Relaxed structures: C2/m NbAs2(001) on Fm-3m GeTe(110)

6 cells of NbAs2(001) on 4 of GeTe(110), with [010] along [1-1-1]; the film is strained by +3.7% and +0.8% in the plane and −1.5% along its normal. The learned potential PET-MAD placed the film on the substrate, for up to three pairs of terminations. DFT then relaxed up to 6 Å on each side of the interface, with the rest of the substrate held and the rest of the film rigid, and the same atoms of each slab alone.

The interface (48 As, 44 Ge, 24 Nb and 44 Te atoms), relaxed in r2SCAN+rVV10:
160
Lattice="8.4071 5.9447 0 -8.4071 5.9447 0 0 0 50.4" pbc="T T F"
Te 0.002 2.885 7.686
Te -4.201 8.83 7.686
Te 0.003 8.83 7.686
Te 4.206 8.83 7.686
Ge 0.003 0.172 7.979
Ge -4.2 6.117 7.979
Ge 0.003 6.117 7.979
Ge 4.207 6.117 7.979
Ge -2.098 3.04 9.573
Ge 2.106 3.04 9.573
Ge -2.098 8.985 9.573
Ge 2.106 8.985 9.573
Te -6.303 5.878 9.815
Te -2.099 5.878 9.815
Te 2.104 5.878 9.815
Te 6.308 5.878 9.815
Te 0 2.919 12.016
Te -4.204 8.864 12.016
Te 0 8.864 12.016
Te 4.203 8.864 12.016
Ge 0.002 0.193 12.099
Ge -4.202 6.138 12.099
Ge 0.002 6.138 12.099
Ge 4.206 6.138 12.099
Ge -2.102 2.972 14.052
Ge 2.102 2.972 14.052
Te -6.305 5.945 14.052
Te -2.102 5.945 14.052
Te 2.102 5.945 14.052
Te 6.305 5.945 14.052
Ge -2.102 8.917 14.052
Ge 2.102 8.917 14.052
Ge 0 0 16.153
Te -4.204 2.972 16.153
Te 0 2.972 16.153
Te 4.204 2.972 16.153
Ge -4.204 5.945 16.153
Ge 0 5.945 16.153
Ge 4.204 5.945 16.153
Te 0 8.917 16.153
Ge -2.102 2.972 18.255
Ge 2.102 2.972 18.255
Te -6.305 5.945 18.255
Te -2.102 5.945 18.255
Te 2.102 5.945 18.255
Te 6.305 5.945 18.255
Ge -2.102 8.917 18.255
Ge 2.102 8.917 18.255
Ge 0 0 20.357
Te -4.204 2.972 20.357
Te 0 2.972 20.357
Te 4.204 2.972 20.357
Ge -4.204 5.945 20.357
Ge 0 5.945 20.357
Ge 4.204 5.945 20.357
Te 0 8.917 20.357
Ge -2.102 2.972 22.459
Ge 2.102 2.972 22.459
Te -6.305 5.945 22.459
Te -2.102 5.945 22.459
Te 2.102 5.945 22.459
Te 6.305 5.945 22.459
Ge -2.102 8.917 22.459
Ge 2.102 8.917 22.459
Ge 4.29 5.853 24.433
Te -4.143 8.917 24.507
Te 0.004 8.931 24.494
Te -0.025 2.98 24.561
Ge -4.385 5.807 24.602
Ge 0.136 5.926 24.606
Te 4.155 8.894 24.591
Ge -8.307 5.886 24.756
Ge -2.086 2.901 26.494
Ge -2.08 8.943 26.485
Ge 2.179 2.675 26.632
Te -6.298 5.893 26.684
Te -2.094 5.925 26.716
Te 6.336 5.942 26.651
Te 2.035 5.963 26.814
Ge 1.98 8.737 26.756
Te 0.171 2.957 28.548
Ge -0.018 5.659 28.587
Te -4.165 8.791 28.558
Te 3.882 8.921 28.862
Te 0.044 8.853 28.958
Ge 7.588 5.803 29.21
Ge -3.016 6.491 29.269
Ge 4.524 6.048 29.354
Nb -0.83 6.805 30.913
Nb 0.431 1.693 30.964
Nb 3.42 3.915 31.01
Nb -3.666 4.679 31.036
Nb 2.006 8.773 31.026
Nb 6.167 5.796 31.298
As 1.757 6.118 31.448
As -5.324 7.098 31.466
As -1.08 4.09 31.551
As -2.449 9.077 31.596
As 4.594 8.006 31.735
As 0.396 10.983 31.686
As 1.61 3.276 32.92
As -5.387 4.298 33.04
As -2.566 6.26 32.97
As 0.216 8.225 33.008
As -1.134 1.343 33.153
As 4.392 5.219 33.158
Nb 0.021 5.56 33.571
Nb -6.974 6.576 33.632
Nb 2.783 7.519 33.631
Nb -4.199 8.517 33.584
Nb -2.747 3.613 33.658
Nb -1.373 10.479 33.683
As -0.847 3.877 35.489
As 1.897 5.812 35.48
As -5.076 6.83 35.49
As 4.722 7.821 35.496
As -2.303 8.769 35.497
As 0.552 10.792 35.513
As 0.567 1.823 35.875
As 3.369 3.805 35.875
As -3.637 4.796 35.875
As 6.171 5.786 35.875
As -0.834 6.777 35.875
As 1.968 8.759 35.875
Nb 2.477 2.079 37.719
Nb 5.279 4.06 37.719
Nb -1.727 5.051 37.719
Nb 8.081 6.042 37.719
Nb 1.075 7.032 37.719
Nb 3.878 9.014 37.719
As -1.921 2.354 38.255
As 0.882 4.335 38.255
As -6.124 5.326 38.255
As 3.684 6.317 38.255
As -3.322 7.308 38.255
As -0.52 9.289 38.255
As 0.822 1.448 39.834
As 3.624 3.429 39.834
As -3.382 4.42 39.834
As 6.426 5.411 39.834
As -0.579 6.402 39.834
As 2.223 8.383 39.834
Nb -0.777 3.709 40.3
Nb 2.025 5.691 40.3
Nb -4.981 6.682 40.3
Nb 4.827 7.672 40.3
Nb -2.179 8.663 40.3
Nb 0.624 10.645 40.3
As -1.724 2.077 42.345
As 1.079 4.059 42.345
As -5.927 5.05 42.345
As 3.881 6.04 42.345
As -3.125 7.031 42.345
As -0.322 9.013 42.345
As -1.301 4.452 42.762
As 1.502 6.434 42.762
As -5.504 7.425 42.762
As 4.304 8.415 42.762
As -2.702 9.406 42.762
As 0.1 11.388 42.762

The strained slab of C2/m NbAs2(001) alone (48 As and 24 Nb atoms), relaxed in r2SCAN+rVV10:
72
Lattice="8.4071 5.9447 0 -8.4071 5.9447 0 0 0 25.6" pbc="T T F"
As -1.571 4.782 7.071
As 1.231 6.764 7.071
As -5.775 7.755 7.071
As 4.033 8.746 7.071
As -2.972 9.736 7.071
As -0.17 11.718 7.071
Nb -0.067 2.661 7.419
Nb 2.736 4.643 7.419
Nb -4.27 5.634 7.419
Nb 5.538 6.625 7.419
Nb -1.468 7.615 7.419
Nb 1.335 9.597 7.419
As -1.22 1.32 9.221
As 1.583 3.301 9.221
As -5.423 4.292 9.221
As 4.385 5.283 9.221
As -2.621 6.274 9.221
As 0.182 8.255 9.221
Nb -2.774 3.515 9.325
Nb 0.028 5.497 9.325
Nb -6.978 6.488 9.325
Nb 2.83 7.479 9.325
Nb -4.176 8.47 9.325
Nb -1.373 10.451 9.325
As -0.922 3.868 11.243
As 1.881 5.849 11.243
As -5.125 6.84 11.243
As 4.683 7.831 11.243
As -2.323 8.822 11.243
As 0.48 10.803 11.243
As 0.548 1.805 11.656
As 3.35 3.786 11.656
As -3.656 4.777 11.656
As 6.153 5.768 11.656
As -0.853 6.759 11.656
As 1.949 8.74 11.656
Nb 2.458 2.06 13.5
Nb 5.26 4.042 13.5
Nb -1.746 5.032 13.5
Nb 8.063 6.023 13.5
Nb 1.057 7.014 13.5
Nb 3.859 8.996 13.5
As -1.939 2.335 14.036
As 0.863 4.317 14.036
As -6.143 5.308 14.036
As 3.665 6.298 14.036
As -3.341 7.289 14.036
As -0.538 9.271 14.036
As 0.803 1.429 15.615
As 3.606 3.411 15.615
As -3.4 4.401 15.615
As 6.408 5.392 15.615
As -0.598 6.383 15.615
As 2.204 8.364 15.615
Nb -0.796 3.691 16.081
Nb 2.006 5.672 16.081
Nb -5 6.663 16.081
Nb 4.809 7.654 16.081
Nb -2.197 8.645 16.081
Nb 0.605 10.626 16.081
As -1.742 2.059 18.125
As 1.06 4.04 18.125
As -5.946 5.031 18.125
As 3.863 6.022 18.125
As -3.143 7.013 18.125
As -0.341 8.994 18.125
As -1.319 4.434 18.543
As 1.483 6.415 18.543
As -5.523 7.406 18.543
As 4.285 8.397 18.543
As -2.721 9.388 18.543
As 0.082 11.369 18.543

The interface (48 As, 44 Ge, 24 Nb and 44 Te atoms), relaxed in r2SCAN+rVV10:
160
Lattice="8.4071 5.9447 0 -8.4071 5.9447 0 0 0 50.4" pbc="T T F"
Te 0.002 2.885 7.386
Te -4.201 8.83 7.386
Te 0.003 8.83 7.386
Te 4.206 8.83 7.386
Ge 0.003 0.172 7.679
Ge -4.2 6.117 7.679
Ge 0.003 6.117 7.679
Ge 4.207 6.117 7.679
Ge -2.098 3.04 9.274
Ge 2.106 3.04 9.274
Ge -2.098 8.985 9.274
Ge 2.106 8.985 9.274
Te -6.303 5.878 9.516
Te -2.099 5.878 9.516
Te 2.104 5.878 9.516
Te 6.308 5.878 9.516
Te 0 2.919 11.717
Te -4.204 8.864 11.717
Te 0 8.864 11.717
Te 4.203 8.864 11.717
Ge 0.002 0.193 11.8
Ge -4.202 6.138 11.8
Ge 0.002 6.138 11.8
Ge 4.206 6.138 11.8
Ge -2.102 2.972 13.752
Ge 2.102 2.972 13.752
Te -6.305 5.945 13.752
Te -2.102 5.945 13.752
Te 2.102 5.945 13.752
Te 6.305 5.945 13.752
Ge -2.102 8.917 13.752
Ge 2.102 8.917 13.752
Ge 0 0 15.854
Te -4.204 2.972 15.854
Te 0 2.972 15.854
Te 4.204 2.972 15.854
Ge -4.204 5.945 15.854
Ge 0 5.945 15.854
Ge 4.204 5.945 15.854
Te 0 8.917 15.854
Ge -2.102 2.972 17.956
Ge 2.102 2.972 17.956
Te -6.305 5.945 17.956
Te -2.102 5.945 17.956
Te 2.102 5.945 17.956
Te 6.305 5.945 17.956
Ge -2.102 8.917 17.956
Ge 2.102 8.917 17.956
Ge 0 0 20.058
Te -4.204 2.972 20.058
Te 0 2.972 20.058
Te 4.204 2.972 20.058
Ge -4.204 5.945 20.058
Ge 0 5.945 20.058
Ge 4.204 5.945 20.058
Te 0 8.917 20.058
Ge -2.102 2.972 22.16
Ge 2.102 2.972 22.16
Te -6.305 5.945 22.16
Te -2.102 5.945 22.16
Te 2.102 5.945 22.16
Te 6.305 5.945 22.16
Ge -2.102 8.917 22.16
Ge 2.102 8.917 22.16
Te -0.019 2.964 24.188
Ge -0.252 5.914 24.343
Ge 8.345 5.952 24.322
Te -4.12 8.933 24.302
Te 0.039 8.896 24.271
Te 4.148 8.92 24.295
Ge 4.104 5.921 24.352
Ge -4.224 5.9 24.48
Ge 2.106 8.744 26.165
Ge 2.235 2.8 26.299
Te -6.393 5.958 26.32
Te 6.276 5.955 26.31
Ge -2.117 3.171 26.409
Te -2.14 5.934 26.442
Te 2.023 5.957 26.363
Ge -2.3 9.074 26.449
Te 0.099 2.945 28.262
Te 4.049 3.065 28.382
Ge 3.862 5.807 28.389
Te 4.396 8.777 28.567
Ge 7.681 6.351 28.953
Ge -5.422 5.118 29.059
Te 0.278 8.317 29.533
As -3.937 6.62 30.237
Ge -1.418 6.382 30.307
As 5.88 7.433 30.404
As 2.604 6.232 30.536
As -0.283 4.218 30.568
As -7.303 5.505 30.65
As -1.859 9.525 30.673
Nb 1.702 4.595 32.277
Nb -5.283 5.586 32.291
Nb 4.441 6.472 32.309
Nb 0.249 9.537 32.263
Nb -1.129 2.556 32.355
Nb -2.481 7.57 32.386
As 2.898 8.839 32.844
As 1.515 1.897 32.879
As 4.252 3.876 32.877
As -2.695 4.83 32.911
As 7.089 5.805 32.901
As 0.103 6.848 32.926
As -2.87 2.069 34.324
As -0.034 4.063 34.344
As -7.041 5.04 34.334
As -4.253 7.013 34.346
As 2.724 6.029 34.355
As -1.426 9.022 34.372
Nb -0.228 1.378 34.928
Nb 2.55 3.353 34.945
Nb -4.467 4.336 34.933
Nb 5.332 5.327 34.942
Nb -1.632 6.322 34.942
Nb 1.162 8.324 34.925
As 1.658 1.632 36.783
As 4.461 3.614 36.783
As -2.545 4.605 36.783
As 7.263 5.596 36.783
As 0.257 6.586 36.783
As 3.06 8.568 36.783
As -1.135 2.644 37.148
As 1.667 4.626 37.148
As -5.338 5.617 37.148
As 4.47 6.608 37.148
As -2.536 7.598 37.148
As 0.266 9.58 37.148
Nb 0.782 2.898 38.982
Nb 3.584 4.879 38.982
Nb -3.421 5.87 38.982
Nb 6.387 6.861 38.982
Nb -0.619 7.852 38.982
Nb 2.183 9.833 38.982
As -3.616 3.176 39.537
As -0.814 5.158 39.537
As -7.82 6.149 39.537
As 1.989 7.14 39.537
As -5.017 8.13 39.537
As -2.215 10.112 39.537
As -0.878 2.272 41.124
As 1.924 4.254 41.124
As -5.082 5.245 41.124
As 4.726 6.236 41.124
As -2.28 7.226 41.124
As 0.523 9.208 41.124
Nb 1.727 1.563 41.599
Nb 4.529 3.544 41.599
Nb -2.477 4.535 41.599
Nb 7.331 5.526 41.599
Nb 0.325 6.517 41.599
Nb 3.128 8.498 41.599
As -3.055 2.386 43.022
As -0.253 4.367 43.022
As -7.258 5.358 43.022
As 2.55 6.349 43.022
As -4.456 7.34 43.022
As -1.654 9.321 43.022

The strained slab of C2/m NbAs2(001) alone (48 As and 24 Nb atoms), relaxed in r2SCAN+rVV10:
72
Lattice="8.4071 5.9447 0 -8.4071 5.9447 0 0 0 25.6" pbc="T T F"
As -0.171 4.277 6.622
As -7.158 5.312 6.623
As -1.66 9.236 6.636
As -3.296 5.801 6.816
As 6.267 6.811 6.788
As 2.285 6.881 7.019
Nb -0.955 2.62 8.284
Nb -5.392 5.518 8.305
Nb -2.455 7.65 8.341
Nb 0.278 9.535 8.263
Nb 1.636 4.656 8.371
Nb 4.392 6.597 8.456
As 1.531 1.883 8.948
As 4.248 3.907 8.883
As 7.173 5.747 8.944
As 0.083 6.873 8.944
As 2.826 8.823 8.904
As -2.602 4.726 9.001
As -2.82 2.085 10.373
As -0.013 4.067 10.414
As -7.057 5.031 10.396
As -4.236 7.038 10.359
As -1.391 9.029 10.426
As 2.741 5.979 10.505
Nb -0.24 1.397 10.956
Nb 2.558 3.344 10.996
Nb -4.459 4.354 10.974
Nb 5.348 5.326 10.961
Nb -1.641 6.335 10.984
Nb 1.153 8.309 10.992
As 1.665 1.635 12.82
As 4.467 3.616 12.82
As -2.538 4.607 12.82
As 7.27 5.598 12.82
As 0.264 6.589 12.82
As 3.066 8.57 12.82
As -1.128 2.647 13.185
As 1.674 4.628 13.185
As -5.332 5.619 13.185
As 4.476 6.61 13.185
As -2.53 7.601 13.185
As 0.273 9.582 13.185
Nb 0.789 2.9 15.02
Nb 3.591 4.882 15.02
Nb -3.415 5.872 15.02
Nb 6.393 6.863 15.02
Nb -0.613 7.854 15.02
Nb 2.19 9.835 15.02
As -3.61 3.179 15.574
As -0.807 5.16 15.574
As -7.813 6.151 15.574
As 1.995 7.142 15.574
As -5.011 8.133 15.574
As -2.208 10.114 15.574
As -0.872 2.275 17.162
As 1.931 4.256 17.162
As -5.075 5.247 17.162
As 4.733 6.238 17.162
As -2.273 7.229 17.162
As 0.529 9.21 17.162
Nb 1.733 1.565 17.637
Nb 4.536 3.546 17.637
Nb -2.47 4.537 17.637
Nb 7.338 5.528 17.637
Nb 0.332 6.519 17.637
Nb 3.134 8.5 17.637
As -3.048 2.388 19.059
As -0.246 4.37 19.059
As -7.252 5.36 19.059
As 2.557 6.351 19.059
As -4.449 7.342 19.059
As -1.647 9.324 19.059

The interface (48 As, 44 Ge, 24 Nb and 44 Te atoms), relaxed in r2SCAN+rVV10:
160
Lattice="8.4071 5.9447 0 -8.4071 5.9447 0 0 0 48" pbc="T T F"
Te 0.002 2.885 6.65
Te -4.201 8.83 6.65
Te 0.003 8.83 6.65
Te 4.206 8.83 6.65
Ge 0.003 0.172 6.943
Ge -4.2 6.117 6.943
Ge 0.003 6.117 6.943
Ge 4.207 6.117 6.943
Ge -2.098 3.04 8.538
Ge 2.106 3.04 8.538
Ge -2.098 8.985 8.538
Ge 2.106 8.985 8.538
Te -6.303 5.878 8.78
Te -2.099 5.878 8.78
Te 2.104 5.878 8.78
Te 6.308 5.878 8.78
Te 0 2.919 10.981
Te -4.204 8.864 10.981
Te 0 8.864 10.981
Te 4.203 8.864 10.981
Ge 0.002 0.193 11.063
Ge -4.202 6.138 11.063
Ge 0.002 6.138 11.063
Ge 4.206 6.138 11.063
Ge -2.102 2.972 13.016
Ge 2.102 2.972 13.016
Te -6.305 5.945 13.016
Te -2.102 5.945 13.016
Te 2.102 5.945 13.016
Te 6.305 5.945 13.016
Ge -2.102 8.917 13.016
Ge 2.102 8.917 13.016
Ge 0 0 15.118
Te -4.204 2.972 15.118
Te 0 2.972 15.118
Te 4.204 2.972 15.118
Ge -4.204 5.945 15.118
Ge 0 5.945 15.118
Ge 4.204 5.945 15.118
Te 0 8.917 15.118
Ge -2.102 2.972 17.22
Ge 2.102 2.972 17.22
Te -6.305 5.945 17.22
Te -2.102 5.945 17.22
Te 2.102 5.945 17.22
Te 6.305 5.945 17.22
Ge -2.102 8.917 17.22
Ge 2.102 8.917 17.22
Ge 0 0 19.322
Te -4.204 2.972 19.322
Te 0 2.972 19.322
Te 4.204 2.972 19.322
Ge -4.204 5.945 19.322
Ge 0 5.945 19.322
Ge 4.204 5.945 19.322
Te 0 8.917 19.322
Ge -2.102 2.972 21.424
Ge 2.102 2.972 21.424
Te -6.305 5.945 21.424
Te -2.102 5.945 21.424
Te 2.102 5.945 21.424
Te 6.305 5.945 21.424
Ge -2.102 8.917 21.424
Ge 2.102 8.917 21.424
Ge -0.006 0.17 23.545
Te 0.018 2.958 23.469
Te 4.157 2.961 23.462
Te -0.068 8.903 23.493
Te 4.17 8.907 23.505
Ge -4.149 6.04 23.628
Ge 0.052 6.113 23.562
Ge 4.324 6.039 23.678
Ge 2.224 3.15 25.484
Te 2.164 5.941 25.601
Te -2.043 5.997 25.567
Ge 2.232 9.045 25.592
Ge -2.166 3.236 25.687
Te -6.327 5.923 25.689
Te 6.387 5.979 25.675
Ge -2.114 9.118 25.738
Te -4.233 3.145 27.547
Ge -4.192 6.28 27.497
Te 0.017 3.191 27.64
Te 4.171 3.025 27.682
Te -0.234 8.598 27.753
Ge 4.561 6.442 28.006
Ge 0.882 5.647 28.306
Ge 0.154 11.211 28.322
As 2.811 5.469 29.945
As -1.791 7.843 29.931
As -4.588 5.99 30.067
As 5.814 7.177 30.132
As 1.745 10.452 30.118
As -0.611 2.782 30.156
As 7.065 5.127 30.445
As 1.286 1.221 30.506
As -2.963 4.194 30.521
As 2.716 8.154 30.488
As 3.978 3.37 30.558
As -0.181 6.179 30.567
Nb -2.35 9.376 32.153
Nb -1.024 4.431 32.272
Nb 1.817 6.464 32.264
Nb -5.205 7.461 32.25
Nb 4.636 8.385 32.262
Nb 0.486 11.398 32.316
As 1.616 3.761 32.841
As 0.249 8.693 32.85
As -1.141 1.726 32.932
As -5.34 4.719 32.932
As 4.439 5.697 32.871
As -2.566 6.716 32.855
As -2.711 3.921 34.332
As 0.099 5.895 34.325
As -6.883 6.917 34.345
As 2.9 7.882 34.32
As -4.073 8.887 34.295
As -1.31 10.829 34.304
Nb -0.095 3.221 34.914
Nb 2.707 5.203 34.914
Nb -4.299 6.193 34.914
Nb 5.509 7.184 34.914
Nb -1.497 8.175 34.914
Nb 1.306 10.157 34.914
As -0.991 1.497 36.76
As 1.811 3.479 36.76
As -5.195 4.47 36.76
As 4.614 5.46 36.76
As -2.392 6.451 36.76
As 0.41 8.433 36.76
As -0.95 4.413 37.155
As 1.852 6.395 37.155
As -5.154 7.386 37.155
As 4.655 8.377 37.155
As -2.351 9.367 37.155
As 0.451 11.349 37.155
Nb -1.87 2.744 39.067
Nb 0.932 4.726 39.067
Nb -6.074 5.716 39.067
Nb 3.735 6.707 39.067
Nb -3.271 7.698 39.067
Nb -0.469 9.68 39.067
As 0.787 1.962 39.217
As 3.589 3.943 39.217
As -3.417 4.934 39.217
As 6.392 5.925 39.217
As -0.614 6.916 39.217
As 2.188 8.897 39.217
Nb -0.505 0.824 41.086
Nb 2.297 2.805 41.086
Nb -4.709 3.796 41.086
Nb 5.1 4.787 41.086
Nb -1.906 5.778 41.086
Nb 0.896 7.759 41.086
As -0.385 3.61 41.354
As 2.417 5.592 41.354
As -4.589 6.582 41.354
As 5.22 7.573 41.354
As -1.786 8.564 41.354
As 1.016 10.546 41.354

The strained slab of C2/m NbAs2(001) alone (48 As and 24 Nb atoms), relaxed in r2SCAN+rVV10:
72
Lattice="8.4071 5.9447 0 -8.4071 5.9447 0 0 0 25.6" pbc="T T F"
As -0.525 3.76 7.037
As 2.276 5.741 7.037
As -4.728 6.733 7.037
As 5.079 7.723 7.037
As -1.927 8.713 7.038
As 0.875 10.695 7.037
As 1.29 1.193 7.552
As 4.092 3.175 7.551
As -2.914 4.165 7.552
As 6.894 5.155 7.551
As -0.112 6.147 7.551
As 2.69 8.128 7.552
Nb -1.009 4.445 9.491
Nb 1.793 6.426 9.491
Nb -5.212 7.417 9.491
Nb 4.596 8.408 9.491
Nb -2.41 9.399 9.491
Nb 0.392 11.38 9.491
As -1.201 1.745 10.023
As 1.601 3.727 10.023
As -5.405 4.718 10.023
As 4.404 5.708 10.023
As -2.602 6.699 10.023
As 0.2 8.681 10.023
As -2.727 3.897 11.548
As 0.076 5.878 11.548
As -6.93 6.869 11.548
As 2.878 7.86 11.548
As -4.128 8.85 11.548
As -1.326 10.832 11.548
Nb -0.123 3.194 12.094
Nb 2.679 5.176 12.094
Nb -4.327 6.166 12.094
Nb 5.482 7.157 12.094
Nb -1.524 8.148 12.094
Nb 1.278 10.13 12.094
As -1.019 1.47 13.939
As 1.783 3.452 13.939
As -5.222 4.442 13.939
As 4.586 5.433 13.939
As -2.42 6.424 13.939
As 0.382 8.406 13.939
As -0.978 4.386 14.334
As 1.825 6.368 14.334
As -5.181 7.359 14.334
As 4.627 8.349 14.334
As -2.379 9.34 14.334
As 0.423 11.322 14.334
Nb -1.898 2.717 16.247
Nb 0.905 4.698 16.247
Nb -6.101 5.689 16.247
Nb 3.707 6.68 16.247
Nb -3.299 7.671 16.247
Nb -0.496 9.652 16.247
As 0.759 1.935 16.397
As 3.562 3.916 16.397
As -3.444 4.907 16.397
As 6.364 5.898 16.397
As -0.642 6.889 16.397
As 2.16 8.87 16.397
Nb -0.533 0.797 18.266
Nb 2.27 2.778 18.266
Nb -4.736 3.769 18.266
Nb 5.072 4.76 18.266
Nb -1.934 5.751 18.266
Nb 0.868 7.732 18.266
As -0.413 3.583 18.534
As 2.389 5.565 18.534
As -4.616 6.555 18.534
As 5.192 7.546 18.534
As -1.814 8.537 18.534
As 0.988 10.518 18.534
